Relaxed structures: Fm-3m TiC(100) on P63mc AlN(10-10)

5 cells of TiC(100) on 3 of AlN(10-10), with [011] along [1-210]; the film is strained by +1.4% and −2.5% in the plane and +0.4% along its normal. The learned potential PET-MAD placed the film on the substrate, for up to three pairs of terminations. DFT then relaxed up to 6 Å on each side of the interface, with the rest of the substrate held and the rest of the film rigid, and the same atoms of each slab alone.

The interface (42 Al, 30 C, 42 N and 30 Ti atoms), relaxed in r2SCAN+rVV10:
144
Lattice="3.1016 0 0 0 14.9154 0 0 0 43.2" pbc="T T F"
N 3.1 3.088 6.682
N 3.1 8.06 6.682
N 3.1 13.032 6.682
Al 3.099 4.838 6.878
Al 3.099 9.81 6.878
Al 3.099 14.782 6.878
Al 1.55 2.504 7.449
Al 1.55 7.476 7.449
Al 1.55 12.448 7.449
N 1.548 0.605 7.512
N 1.548 5.576 7.512
N 1.548 10.548 7.512
N 1.55 3.065 9.322
N 1.55 8.037 9.322
N 1.55 13.008 9.322
Al 1.55 4.949 9.358
Al 1.55 9.921 9.358
Al 1.55 14.893 9.358
N 3.1 0.586 10.208
Al 3.1 2.49 10.204
N 3.1 5.558 10.208
Al 3.1 7.461 10.204
N 3.1 10.53 10.208
Al 3.1 12.433 10.204
N 0 3.066 12.002
Al 0 4.963 12.002
N 0 8.038 12.002
Al 0 9.935 12.002
N 0 13.01 12.002
Al 0 14.907 12.002
N 1.551 0.58 12.898
Al 1.551 2.478 12.898
N 1.551 5.552 12.898
Al 1.551 7.449 12.898
N 1.551 10.524 12.898
Al 1.551 12.421 12.898
N 1.551 3.066 14.689
Al 1.551 4.963 14.689
N 1.551 8.038 14.689
Al 1.551 9.935 14.689
N 1.551 13.01 14.689
Al 1.551 14.907 14.689
N 0 0.58 15.584
Al 0 2.478 15.584
N 0 5.552 15.584
Al 0 7.449 15.584
N 0 10.524 15.584
Al 0 12.421 15.584
N 0 3.066 17.375
Al 0 4.963 17.375
N 0 8.038 17.375
Al 0 9.935 17.375
N 0 13.01 17.375
Al 0 14.907 17.375
N 1.551 0.58 18.27
Al 1.551 2.478 18.27
N 1.551 5.552 18.27
Al 1.551 7.449 18.27
N 1.551 10.524 18.27
Al 1.551 12.421 18.27
N 1.561 13.001 20.036
Al 1.537 14.9 20.004
N 1.558 3.079 20.085
Al 1.52 4.983 20.08
N 1.567 8.029 20.104
Al 1.557 9.917 20.096
N 3.083 0.596 20.824
Al 0.014 12.39 20.897
Al 0.014 2.478 20.967
N 3.061 5.543 20.978
Al 0.021 7.453 21.036
N 0.006 10.518 21.02
Al 3.062 14.838 22.526
N 0.055 12.973 22.632
Al 2.989 4.887 22.799
N 0.063 2.929 22.866
N 0.073 8.221 22.873
Al 3.101 10.122 22.888
N 1.491 0.287 23.399
N 1.411 5.622 23.49
Al 1.647 7.418 23.639
Al 1.629 12.865 23.631
Al 1.652 2.12 23.66
N 1.542 10.801 23.899
C 1.935 10.327 25.327
C 1.967 13.295 25.618
C 1.971 1.524 25.713
Ti 0.478 5.818 25.748
C 1.931 7.4 25.676
Ti 0.494 14.897 25.71
C 1.991 4.375 25.837
Ti 0.347 8.819 25.826
Ti 0.409 11.833 25.833
Ti 0.382 2.962 25.973
C 0.422 14.842 27.824
Ti 1.959 1.421 27.95
C 0.414 5.909 27.894
Ti 1.941 7.369 27.918
C 0.381 8.895 27.854
C 0.399 11.843 27.858
Ti 1.958 13.369 27.89
C 0.407 2.912 27.973
Ti 1.962 4.426 27.99
Ti 1.931 10.37 27.987
C 1.945 10.377 30.042
C 1.955 13.353 30.039
C 1.957 1.412 30.071
Ti 0.403 2.912 30.101
C 1.956 4.415 30.093
Ti 0.405 5.908 30.093
C 1.95 7.402 30.06
Ti 0.396 8.871 30.092
Ti 0.402 11.878 30.086
Ti 0.408 14.842 30.076
Ti 1.953 1.427 32.237
C 0.403 2.915 32.246
Ti 1.953 4.41 32.237
C 0.403 5.898 32.246
Ti 1.953 7.393 32.237
C 0.403 8.881 32.246
Ti 1.953 10.376 32.237
C 0.403 11.864 32.246
Ti 1.953 13.359 32.237
C 0.403 14.848 32.246
C 1.952 1.424 34.404
Ti 0.402 2.918 34.386
C 1.952 4.407 34.404
Ti 0.402 5.901 34.386
C 1.952 7.39 34.404
Ti 0.402 8.885 34.386
C 1.952 10.373 34.404
Ti 0.402 11.868 34.386
C 1.952 13.356 34.404
Ti 0.402 14.851 34.386
Ti 1.953 1.426 36.48
Ti 1.953 4.409 36.48
Ti 1.953 7.392 36.48
Ti 1.953 10.375 36.48
Ti 1.953 13.358 36.48
C 0.402 2.916 36.584
C 0.402 5.899 36.584
C 0.402 8.883 36.584
C 0.402 11.866 36.584
C 0.402 14.849 36.584

The strained slab of Fm-3m TiC(100) alone (30 C and 30 Ti atoms), relaxed in r2SCAN+rVV10:
60
Lattice="3.1016 0 0 0 14.9154 0 0 0 24" pbc="T T F"
C 1.93 1.399 6.553
C 1.93 4.382 6.553
C 1.93 7.366 6.553
C 1.93 10.349 6.553
C 1.93 13.332 6.553
Ti 0.38 2.891 6.657
Ti 0.38 5.874 6.657
Ti 0.379 8.857 6.657
Ti 0.38 11.84 6.657
Ti 0.38 14.823 6.657
C 0.38 2.891 8.737
C 0.38 5.874 8.737
C 0.38 8.857 8.737
C 0.379 11.84 8.737
C 0.38 14.823 8.737
Ti 1.931 1.4 8.772
Ti 1.93 4.383 8.772
Ti 1.93 7.366 8.772
Ti 1.93 10.349 8.772
Ti 1.93 13.332 8.772
C 1.93 1.399 10.906
Ti 0.38 2.891 10.922
C 1.93 4.382 10.906
Ti 0.38 5.874 10.922
C 1.93 7.365 10.906
Ti 0.38 8.857 10.922
C 1.93 10.348 10.906
Ti 0.38 11.84 10.922
C 1.93 13.331 10.906
Ti 0.38 14.823 10.922
Ti 1.93 1.401 13.08
C 0.38 2.889 13.089
Ti 1.93 4.384 13.08
C 0.38 5.872 13.089
Ti 1.93 7.367 13.08
C 0.38 8.855 13.089
Ti 1.93 10.35 13.08
C 0.38 11.838 13.089
Ti 1.93 13.333 13.08
C 0.38 14.821 13.089
C 1.93 1.398 15.247
Ti 0.38 2.892 15.229
C 1.93 4.381 15.247
Ti 0.38 5.875 15.229
C 1.93 7.364 15.247
Ti 0.38 8.858 15.229
C 1.93 10.347 15.247
Ti 0.38 11.841 15.229
C 1.93 13.33 15.247
Ti 0.38 14.824 15.229
Ti 1.93 1.399 17.324
Ti 1.93 4.382 17.324
Ti 1.93 7.365 17.324
Ti 1.93 10.348 17.324
Ti 1.93 13.331 17.324
C 0.38 2.89 17.427
C 0.38 5.873 17.427
C 0.38 8.856 17.427
C 0.38 11.839 17.427
C 0.38 14.822 17.427
